Relaxed structures from a DFT study of Mn on Co's site at the basal ⟨a⟩ edge dislocation in Co (P63/mmc)

They can include metastable forms and reference structures, such as a clean host or a free molecule. Learned potentials proposed many of the starting structures, and made any amorphous part.

The defect in the dipole's cell (Co743Mn, net moment 1236.2 μB), relaxed in RPBE with the first 500 atoms held:
744
Lattice="39.1538 0 0 0.0682 24.4975 2.1788 0 0 8.7151" pbc="T T T"
Co 9.427 5.296 0.511
Co 12.111 5.293 0.528
Co 4.012 5.225 0.642
Co 6.728 5.303 0.561
Co 14.832 5.261 0.603
Co 19.924 0.987 0.742
Co 38.115 0.956 0.746
Co 1.569 1.085 0.725
Co 17.309 1.12 0.718
Co 4.181 1.202 0.7
Co 14.694 1.227 0.691
Co 6.795 1.272 0.68
Co 9.428 1.291 0.673
Co 12.07 1.279 0.676
Co 25.227 4.828 0.71
Co 27.77 4.785 0.712
Co 30.311 4.782 0.713
Co 32.853 4.818 0.712
Co 22.678 4.904 0.705
Co 35.397 4.888 0.71
Co 20.113 5.01 0.694
Co 37.952 4.985 0.704
Co 1.378 5.101 0.686
Co 17.511 5.135 0.667
Co 27.724 0.73 0.791
Co 30.327 0.726 0.792
Co 25.126 0.775 0.777
Co 32.924 0.762 0.779
Co 35.516 0.841 0.763
Co 22.529 0.862 0.76
Co 5.88 9.446 0.857
Co 10.704 9.447 0.927
Co 8.297 9.457 0.914
Co 13.114 9.45 0.887
Co 8.098 3.301 1.234
Co 10.758 3.294 1.22
Co 2.815 3.167 1.345
Co 16.056 3.208 1.316
Co 5.452 3.277 1.287
Co 13.414 3.287 1.257
Co 29.032 2.748 1.447
Co 23.881 2.838 1.432
Co 26.457 2.773 1.443
Co 31.605 2.765 1.446
Co 34.178 2.823 1.438
Co 21.295 2.939 1.408
Co 36.756 2.914 1.421
Co 0.197 3.033 1.391
Co 18.688 3.068 1.37
Co 31.555 6.834 1.409
Co 34.058 6.886 1.416
Co 36.555 6.968 1.428
Co 39.034 7.077 1.449
Co 36.426 11.074 1.426
Co 36.335 15.195 1.408
Co 19.091 7.109 1.463
Co 2.326 7.209 1.496
Co 16.668 7.256 1.538
Co 38.873 11.199 1.466
Co 2.159 11.333 1.507
Co 38.774 15.333 1.453
Co 2.073 15.455 1.482
Co 4.541 15.55 1.504
Co 7.018 15.61 1.521
Co 9.498 15.634 1.53
Co 11.977 15.621 1.527
Co 14.454 15.571 1.511
Co 4.726 7.351 1.606
Co 4.603 11.448 1.552
Co 7.053 11.51 1.598
Co 9.497 11.519 1.625
Co 11.937 11.513 1.614
Co 14.385 11.471 1.573
Co 7.105 7.394 1.748
Co 14.284 7.38 1.679
Co 9.499 7.357 1.81
Co 11.901 7.366 1.789
Co 8.084 5.301 2.708
Co 10.768 5.293 2.689
Co 13.466 5.29 2.739
Co 2.685 5.163 2.847
Co 16.184 5.202 2.819
Co 5.364 5.279 2.782
Co 34.017 8.931 2.846
Co 36.408 13.135 2.837
Co 36.248 17.255 2.838
Co 23.828 0.813 2.948
Co 21.228 0.921 2.93
Co 36.815 0.895 2.934
Co 0.264 1.021 2.915
Co 2.875 1.147 2.892
Co 18.617 1.054 2.909
Co 5.487 1.244 2.867
Co 16.001 1.18 2.883
Co 8.109 1.286 2.854
Co 10.75 1.288 2.852
Co 13.384 1.26 2.861
Co 26.499 4.802 2.89
Co 29.041 4.779 2.891
Co 31.582 4.795 2.891
Co 34.124 4.849 2.89
Co 23.953 4.862 2.887
Co 36.673 4.933 2.886
Co 0.084 5.042 2.875
Co 21.398 4.954 2.88
Co 18.818 5.07 2.862
Co 36.488 9.019 2.867
Co 38.945 9.135 2.894
Co 2.234 9.27 2.934
Co 38.848 13.268 2.879
Co 2.138 13.397 2.919
Co 38.682 17.392 2.898
Co 2 17.507 2.923
Co 4.494 17.596 2.936
Co 14.507 17.618 2.94
Co 6.996 17.656 2.944
Co 9.501 17.681 2.947
Co 12.005 17.668 2.946
Co 1.774 21.559 2.94
Co 17.234 21.588 2.938
Co 4.356 21.657 2.92
Co 6.929 21.723 2.91
Co 12.077 21.736 2.91
Co 14.652 21.68 2.919
Co 9.502 21.751 2.907
Co 26.424 0.747 2.964
Co 29.026 0.724 2.973
Co 31.626 0.739 2.966
Co 34.22 0.796 2.95
Co 16.754 9.315 2.956
Co 4.665 9.403 2.997
Co 14.325 9.43 3.032
Co 4.591 13.5 2.958
Co 14.402 13.522 2.971
Co 7.047 13.562 2.987
Co 9.499 13.581 2.998
Co 11.949 13.57 2.994
Co 35.703 21.3 3.024
Co 38.328 21.434 2.974
Co 9.501 9.449 3.107
Co 7.091 9.462 3.068
Co 11.908 9.45 3.091
Co 6.774 3.299 3.437
Co 9.428 3.297 3.399
Co 12.088 3.293 3.412
Co 1.503 3.099 3.549
Co 17.375 3.14 3.523
Co 4.133 3.23 3.496
Co 14.736 3.26 3.465
Co 25.169 2.801 3.617
Co 27.744 2.755 3.625
Co 30.319 2.752 3.626
Co 32.892 2.789 3.622
Co 22.59 2.884 3.6
Co 35.466 2.864 3.609
Co 19.995 3.001 3.57
Co 38.051 2.971 3.586
Co 32.807 6.855 3.591
Co 35.308 6.923 3.6
Co 37.798 7.02 3.615
Co 1.109 7.141 3.646
Co 35.2 11.022 3.585
Co 37.65 11.134 3.625
Co 37.553 15.265 3.612
Co 0.845 15.397 3.647
Co 3.142 19.59 3.646
Co 15.861 19.616 3.647
Co 5.689 19.667 3.643
Co 8.231 19.712 3.642
Co 10.772 19.718 3.642
Co 13.314 19.685 3.644
Co 36.955 23.383 3.635
Co 0.411 23.512 3.613
Co 18.601 23.545 3.607
Co 3.012 23.633 3.595
Co 5.606 23.722 3.579
Co 13.402 23.739 3.573
Co 15.998 23.662 3.589
Co 8.2 23.768 3.565
Co 10.802 23.773 3.561
Co 17.873 7.18 3.671
Co 3.531 7.281 3.721
Co 0.939 11.266 3.665
Co 3.38 11.396 3.708
Co 15.61 11.429 3.727
Co 3.305 15.506 3.672
Co 5.779 15.585 3.692
Co 8.258 15.627 3.706
Co 10.738 15.632 3.709
Co 13.216 15.601 3.699
Co 37.147 19.369 3.677
Co 0.583 19.487 3.654
Co 31.726 23.219 3.678
Co 34.343 23.275 3.661
Co 15.473 7.331 3.782
Co 5.828 11.487 3.755
Co 8.277 11.519 3.794
Co 10.717 11.517 3.803
Co 13.16 11.499 3.775
Co 5.916 7.396 3.861
Co 13.095 7.382 3.925
Co 8.299 7.373 3.97
Co 10.701 7.354 3.988
Co 6.728 5.302 4.919
Co 9.427 5.296 4.868
Co 12.111 5.294 4.886
Co 14.694 1.227 5.049
Co 6.795 1.272 5.037
Co 9.428 1.291 5.031
Co 12.07 1.279 5.034
Co 1.378 5.101 5.043
Co 17.511 5.135 5.024
Co 4.011 5.226 4.999
Co 14.831 5.261 4.96
Co 35.254 8.971 5.035
Co 37.628 13.2 5.037
Co 27.724 0.73 5.149
Co 25.126 0.775 5.135
Co 32.924 0.762 5.137
Co 35.516 0.841 5.121
Co 22.529 0.862 5.118
Co 19.924 0.987 5.099
Co 38.115 0.956 5.104
Co 1.569 1.085 5.083
Co 17.309 1.12 5.075
Co 4.181 1.202 5.058
Co 25.227 4.828 5.067
Co 27.77 4.785 5.07
Co 30.311 4.782 5.07
Co 32.853 4.818 5.07
Co 22.678 4.904 5.063
Co 35.397 4.888 5.068
Co 20.113 5.01 5.052
Co 37.952 4.985 5.061
Co 37.719 9.074 5.058
Co 1.014 9.201 5.09
Co 3.45 9.34 5.14
Co 0.915 13.334 5.078
Co 3.363 13.453 5.117
Co 37.459 17.326 5.054
Co 0.76 17.452 5.092
Co 3.245 17.555 5.109
Co 5.744 17.63 5.119
Co 13.257 17.647 5.123
Co 8.248 17.673 5.125
Co 10.753 17.679 5.126
Co 0.477 21.499 5.134
Co 3.067 21.612 5.108
Co 15.941 21.639 5.106
Co 5.642 21.695 5.093
Co 8.215 21.742 5.087
Co 10.789 21.749 5.087
Co 13.364 21.713 5.092
Co 30.327 0.726 5.15
Co 5.88 9.446 5.214
Co 15.539 9.382 5.171
Co 13.114 9.45 5.245
Co 5.819 13.536 5.153
Co 8.274 13.576 5.174
Co 10.724 13.579 5.176
Co 13.175 13.552 5.164
Co 34.384 21.243 5.232
Co 37.018 21.367 5.176
Co 10.704 9.447 5.285
Co 8.297 9.457 5.272
Co 5.452 3.278 5.645
Co 8.099 3.301 5.591
Co 10.759 3.294 5.577
Co 13.414 3.287 5.615
Co 0.197 3.033 5.748
Co 18.688 3.068 5.727
Co 2.815 3.167 5.703
Co 16.056 3.208 5.674
Co 6.902 23.75 5.75
Co 9.5 23.775 5.739
Co 12.103 23.761 5.744
Co 29.031 2.748 5.805
Co 23.881 2.838 5.789
Co 26.457 2.773 5.801
Co 31.605 2.765 5.803
Co 34.178 2.823 5.795
Co 21.295 2.939 5.766
Co 36.756 2.914 5.778
Co 31.555 6.834 5.767
Co 34.058 6.886 5.774
Co 36.555 6.968 5.786
Co 19.091 7.109 5.82
Co 39.034 7.077 5.806
Co 36.426 11.074 5.784
Co 38.873 11.199 5.823
Co 36.335 15.195 5.766
Co 38.774 15.333 5.81
Co 2.073 15.455 5.839
Co 38.447 19.429 5.842
Co 1.865 19.542 5.828
Co 4.416 19.633 5.823
Co 6.96 19.694 5.821
Co 9.501 19.72 5.82
Co 12.043 19.706 5.822
Co 14.587 19.655 5.824
Co 33.036 23.24 5.85
Co 35.649 23.324 5.827
Co 38.261 23.447 5.803
Co 19.906 23.478 5.797
Co 1.712 23.575 5.783
Co 17.298 23.608 5.777
Co 4.309 23.683 5.766
Co 14.7 23.706 5.76
Co 2.326 7.209 5.854
Co 16.668 7.256 5.895
Co 2.159 11.333 5.865
Co 4.603 11.448 5.91
Co 14.385 11.471 5.93
Co 4.541 15.55 5.861
Co 7.018 15.61 5.879
Co 9.498 15.634 5.888
Co 11.977 15.621 5.884
Co 14.454 15.571 5.869
Co 35.831 19.305 5.878
Co 4.726 7.352 5.964
Co 14.284 7.38 6.036
Co 7.053 11.51 5.956
Co 9.497 11.519 5.982
Co 11.937 11.513 5.972
Co 7.105 7.393 6.106
Co 11.901 7.366 6.147
Co 9.498 7.357 6.167
Co 10.768 5.293 7.047
Co 5.364 5.28 7.14
Co 8.084 5.301 7.065
Co 13.467 5.29 7.097
Co 2.875 1.147 7.249
Co 5.487 1.244 7.225
Co 16.001 1.18 7.24
Co 8.109 1.286 7.211
Co 10.75 1.288 7.21
Co 13.385 1.26 7.218
Co 26.499 4.802 7.247
Co 29.041 4.779 7.249
Co 31.582 4.795 7.249
Co 34.124 4.849 7.248
Co 23.953 4.862 7.244
Co 36.673 4.933 7.244
Co 0.084 5.042 7.233
Co 21.398 4.954 7.237
Co 18.818 5.07 7.22
Co 2.685 5.163 7.205
Co 16.184 5.202 7.176
Co 34.017 8.931 7.204
Co 36.488 9.019 7.225
Co 36.408 13.135 7.194
Co 38.848 13.268 7.237
Co 36.248 17.255 7.195
Co 26.424 0.747 7.322
Co 29.026 0.724 7.33
Co 31.626 0.739 7.323
Co 23.828 0.813 7.305
Co 34.22 0.796 7.308
Co 21.228 0.921 7.288
Co 36.815 0.895 7.292
Co 0.264 1.021 7.273
Co 18.617 1.054 7.266
Co 38.945 9.135 7.252
Co 2.234 9.27 7.291
Co 16.754 9.314 7.314
Co 2.138 13.397 7.276
Co 4.591 13.5 7.315
Co 14.402 13.522 7.328
Co 7.047 13.562 7.345
Co 38.682 17.392 7.256
Co 2 17.507 7.28
Co 4.494 17.596 7.293
Co 14.507 17.618 7.297
Co 6.996 17.656 7.302
Co 9.501 17.681 7.305
Co 12.005 17.668 7.304
Co 38.328 21.434 7.332
Co 1.774 21.558 7.298
Co 17.234 21.588 7.296
Co 4.356 21.658 7.278
Co 6.929 21.723 7.268
Co 12.077 21.736 7.267
Co 14.652 21.68 7.276
Co 9.502 21.751 7.265
Co 4.665 9.403 7.354
Co 14.325 9.43 7.389
Co 7.091 9.461 7.426
Co 11.908 9.45 7.449
Co 9.499 13.581 7.356
Co 11.949 13.57 7.351
Co 35.703 21.3 7.382
Co 9.501 9.449 7.464
Co 6.773 3.299 7.794
Co 9.428 3.296 7.756
Co 12.088 3.293 7.769
Co 14.736 3.26 7.823
Co 19.995 3.001 7.927
Co 38.051 2.971 7.944
Co 1.503 3.099 7.906
Co 17.375 3.14 7.881
Co 4.133 3.23 7.853
Co 32.807 6.855 7.948
Co 35.2 11.022 7.943
Co 5.605 23.722 7.937
Co 13.402 23.739 7.93
Co 15.998 23.662 7.947
Co 8.2 23.768 7.922
Co 10.802 23.773 7.919
Co 25.169 2.801 7.975
Co 27.744 2.755 7.982
Co 30.319 2.752 7.983
Co 32.892 2.789 7.979
Co 22.59 2.884 7.958
Co 35.466 2.864 7.967
Co 35.308 6.923 7.958
Co 37.798 7.02 7.973
Co 1.109 7.141 8.003
Co 17.873 7.18 8.028
Co 37.65 11.134 7.982
Co 0.939 11.266 8.022
Co 37.553 15.265 7.969
Co 0.845 15.397 8.005
Co 3.305 15.506 8.03
Co 5.779 15.585 8.049
Co 37.147 19.368 8.035
Co 0.583 19.487 8.012
Co 3.142 19.59 8.003
Co 15.861 19.616 8.005
Co 5.689 19.667 8
Co 8.231 19.712 7.999
Co 10.772 19.718 8
Co 13.314 19.685 8.001
Co 31.726 23.219 8.035
Co 34.343 23.275 8.018
Co 36.955 23.383 7.993
Co 0.411 23.512 7.971
Co 18.601 23.545 7.965
Co 3.012 23.633 7.953
Co 3.531 7.281 8.078
Co 15.473 7.33 8.139
Co 3.38 11.396 8.066
Co 15.61 11.429 8.085
Co 5.828 11.487 8.112
Co 13.16 11.5 8.132
Co 8.258 15.627 8.063
Co 10.738 15.632 8.067
Co 13.216 15.601 8.056
Co 5.916 7.397 8.218
Co 8.276 11.519 8.152
Co 10.717 11.517 8.16
Co 8.298 7.372 8.327
Co 10.701 7.354 8.346
Co 13.095 7.382 8.282
Co 35.254 8.971 9.392
Co 37.719 9.074 9.416
Co 1.014 9.201 9.448
Co 37.628 13.2 9.395
Co 0.915 13.334 9.435
Co 37.459 17.326 9.411
Co 0.76 17.452 9.449
Co 5.642 21.695 9.45
Co 8.215 21.742 9.444
Co 10.789 21.749 9.444
Co 13.364 21.713 9.449
Co 3.45 9.34 9.498
Co 15.539 9.382 9.529
Co 3.363 13.453 9.475
Co 5.819 13.536 9.511
Co 8.274 13.576 9.531
Co 10.724 13.579 9.534
Co 13.175 13.551 9.521
Co 3.245 17.555 9.466
Co 5.744 17.63 9.477
Co 13.257 17.647 9.48
Co 8.248 17.673 9.482
Co 10.753 17.679 9.484
Co 37.018 21.367 9.533
Co 0.477 21.499 9.492
Co 3.066 21.612 9.465
Co 15.941 21.639 9.463
Co 34.384 21.243 9.589
Co 1.712 23.575 10.14
Co 17.298 23.608 10.134
Co 4.309 23.683 10.124
Co 6.902 23.75 10.108
Co 14.7 23.706 10.117
Co 9.5 23.776 10.097
Co 12.103 23.761 10.102
Co 35.831 19.305 10.236
Co 38.447 19.429 10.2
Co 1.865 19.542 10.185
Co 4.416 19.632 10.18
Co 6.96 19.694 10.178
Co 9.501 19.72 10.178
Co 12.043 19.706 10.179
Co 14.587 19.655 10.181
Co 33.036 23.24 10.207
Co 35.649 23.324 10.184
Co 38.261 23.447 10.16
Co 19.906 23.478 10.154
Co 26.547 6.838 1.409
Co 29.051 6.816 1.407
Co 24.045 6.897 1.417
Co 21.555 6.987 1.432
Co 26.617 10.928 1.363
Co 29.066 10.914 1.357
Co 31.517 10.928 1.362
Co 24.161 10.987 1.392
Co 33.972 10.98 1.388
Co 21.711 11.095 1.435
Co 21.811 15.218 1.413
Co 19.269 11.232 1.478
Co 16.831 11.371 1.524
Co 19.375 15.362 1.459
Co 16.922 15.484 1.489
Co 29.077 17.142 2.534
Co 31.477 17.115 2.578
Co 26.682 17.183 2.557
Co 26.632 12.951 2.742
Co 29.072 12.976 2.727
Co 31.514 12.982 2.745
Co 33.856 17.12 2.709
Co 24.296 17.2 2.706
Co 24.103 8.939 2.849
Co 26.582 8.881 2.831
Co 29.061 8.861 2.823
Co 31.539 8.879 2.83
Co 24.177 13.009 2.792
Co 33.963 13.029 2.789
Co 21.736 13.157 2.842
Co 21.902 17.276 2.838
Co 21.637 9.037 2.871
Co 19.188 9.167 2.905
Co 19.297 13.299 2.887
Co 16.854 13.429 2.931
Co 19.47 17.42 2.901
Co 16.999 17.534 2.927
Co 22.459 21.327 3.025
Co 19.835 21.464 2.974
Co 25.099 21.233 3.084
Co 27.76 21.214 3.128
Co 30.415 21.198 3.126
Co 33.064 21.208 3.081
Co 27.898 15.048 3.419
Co 30.286 15.045 3.427
Co 27.844 10.915 3.539
Co 30.291 10.917 3.536
Co 32.694 15.042 3.478
Mn 25.474 15.068 3.498
Co 27.799 6.823 3.587
Co 30.303 6.82 3.587
Co 22.798 6.938 3.602
Co 25.295 6.861 3.591
Co 20.318 7.045 3.623
Co 25.389 10.95 3.557
Co 32.744 10.949 3.552
Co 22.933 11.032 3.594
Co 20.489 11.161 3.635
Co 23.017 15.147 3.558
Co 35.121 15.127 3.554
Co 20.596 15.291 3.618
Co 21.212 23.411 3.631
Co 18.05 11.303 3.68
Co 18.15 15.427 3.654
Co 15.69 15.532 3.68
Co 34.492 19.245 3.73
Co 23.664 19.28 3.749
Co 21.012 19.396 3.68
Co 18.421 19.517 3.657
Co 26.451 23.232 3.674
Co 29.091 23.211 3.682
Co 23.828 23.298 3.657
Co 26.39 19.235 3.803
Co 29.076 19.2 3.845
Co 31.768 19.195 3.808
Co 27.848 17.113 4.717
Co 30.268 17.137 4.725
Co 32.662 17.099 4.812
Co 25.462 17.196 4.827
Co 27.836 12.996 4.906
Co 30.287 12.976 4.91
Co 32.735 12.999 4.944
Co 25.341 8.905 5.02
Co 27.82 8.866 5.005
Co 30.298 8.868 5.004
Co 32.778 8.901 5.016
Co 22.869 8.982 5.039
Co 25.399 12.964 4.969
Co 22.964 13.106 4.994
Co 35.186 13.076 4.992
Co 20.518 13.224 5.043
Co 23.096 17.179 4.958
Co 35.046 17.182 4.96
Co 20.412 9.101 5.066
Co 17.97 9.24 5.106
Co 18.077 13.367 5.088
Co 15.629 13.48 5.131
Co 20.69 17.355 5.056
Co 18.238 17.481 5.095
Co 15.754 17.58 5.113
Co 18.532 21.529 5.133
Co 23.78 21.27 5.237
Co 21.146 21.392 5.177
Co 26.432 21.219 5.292
Co 29.086 21.202 5.312
Co 31.743 21.197 5.286
Co 29.076 15.049 5.598
Co 31.482 15.038 5.627
Co 26.617 10.929 5.728
Co 29.064 10.921 5.712
Co 31.516 10.929 5.72
Co 33.972 10.98 5.745
Co 26.667 15.045 5.659
Co 24.234 15.095 5.729
Co 33.904 15.072 5.693
Co 26.547 6.839 5.768
Co 29.051 6.816 5.765
Co 24.045 6.897 5.775
Co 21.555 6.987 5.79
Co 24.158 10.985 5.756
Co 21.712 11.1 5.791
Co 19.269 11.231 5.836
Co 21.805 15.214 5.773
Co 19.373 15.363 5.817
Co 16.922 15.484 5.846
Co 19.711 19.459 5.845
Co 17.138 19.57 5.83
Co 22.52 23.35 5.823
Co 25.138 23.257 5.847
Co 16.831 11.371 5.882
Co 33.131 19.203 5.949
Co 22.329 19.322 5.881
Co 27.771 23.217 5.858
Co 30.411 23.209 5.859
Co 27.74 19.199 6.008
Co 30.422 19.2 6.009
Co 25.038 19.253 5.971
Co 26.669 17.122 6.942
Co 29.072 17.146 6.889
Co 31.474 17.116 6.934
Co 26.628 12.988 7.114
Co 29.068 12.979 7.083
Co 31.512 12.982 7.102
Co 33.962 13.03 7.147
Co 33.855 17.12 7.065
Co 24.291 17.16 7.07
Co 24.105 8.941 7.209
Co 26.58 8.883 7.191
Co 29.059 8.864 7.18
Co 31.539 8.879 7.187
Co 21.639 9.04 7.229
Co 24.179 13.042 7.159
Co 21.737 13.156 7.2
Co 19.298 13.299 7.245
Co 21.901 17.278 7.195
Co 19.189 9.168 7.262
Co 16.854 13.429 7.289
Co 19.47 17.42 7.259
Co 16.999 17.534 7.284
Co 19.835 21.463 7.332
Co 33.065 21.207 7.439
Co 22.46 21.324 7.381
Co 25.104 21.234 7.452
Co 27.756 21.204 7.483
Co 30.417 21.2 7.482
Co 30.278 15.046 7.784
Co 32.691 15.042 7.835
Co 25.455 15.055 7.846
Co 27.872 15.051 7.792
Co 27.799 6.822 7.944
Co 30.303 6.821 7.944
Co 25.295 6.862 7.949
Co 27.842 10.921 7.896
Co 30.29 10.919 7.892
Co 32.744 10.949 7.909
Co 25.388 10.96 7.916
Co 23.031 15.149 7.917
Co 35.119 15.127 7.911
Co 22.798 6.938 7.959
Co 20.318 7.045 7.98
Co 22.934 11.038 7.951
Co 20.489 11.162 7.992
Co 18.05 11.303 8.037
Co 20.596 15.291 7.976
Co 18.15 15.427 8.012
Co 15.69 15.532 8.037
Co 21.013 19.395 8.039
Co 18.421 19.517 8.015
Co 26.454 23.231 8.032
Co 29.09 23.209 8.038
Co 23.827 23.297 8.013
Co 21.213 23.41 7.988
Co 34.491 19.244 8.088
Co 23.666 19.275 8.097
Co 26.398 19.206 8.172
Co 29.084 19.206 8.196
Co 31.77 19.195 8.165
Co 27.879 17.149 9.078
Co 30.281 17.137 9.08
Co 25.483 17.108 9.175
Co 32.668 17.1 9.17
Co 25.405 13.018 9.317
Co 27.852 12.981 9.272
Co 30.292 12.976 9.267
Co 32.738 12.998 9.301
Co 35.187 13.076 9.35
Co 23.1 17.203 9.317
Co 35.048 17.182 9.318
Co 25.341 8.905 9.377
Co 27.822 8.866 9.362
Co 30.3 8.867 9.361
Co 32.779 8.901 9.373
Co 22.868 8.984 9.396
Co 20.411 9.101 9.423
Co 22.956 13.097 9.357
Co 20.516 13.226 9.401
Co 18.076 13.367 9.446
Co 20.692 17.353 9.413
Co 17.97 9.24 9.464
Co 15.628 13.48 9.489
Co 18.238 17.481 9.453
Co 15.754 17.58 9.471
Co 21.145 21.393 9.534
Co 18.532 21.529 9.491
Co 26.431 21.216 9.646
Co 31.743 21.197 9.644
Co 23.777 21.272 9.592
Co 29.091 21.209 9.666
Co 31.486 15.038 9.983
Co 24.24 15.097 10.046
Co 26.681 15.061 9.968
Co 29.083 15.052 9.955
Co 33.905 15.072 10.052
Co 22.334 19.33 10.245
Co 19.712 19.459 10.202
Co 17.139 19.57 10.187
Co 27.771 23.217 10.216
Co 30.412 23.21 10.218
Co 25.139 23.258 10.203
Co 22.52 23.35 10.181
Co 25.035 19.244 10.296
Co 33.13 19.204 10.308
Co 27.749 19.218 10.366
Co 30.423 19.2 10.369
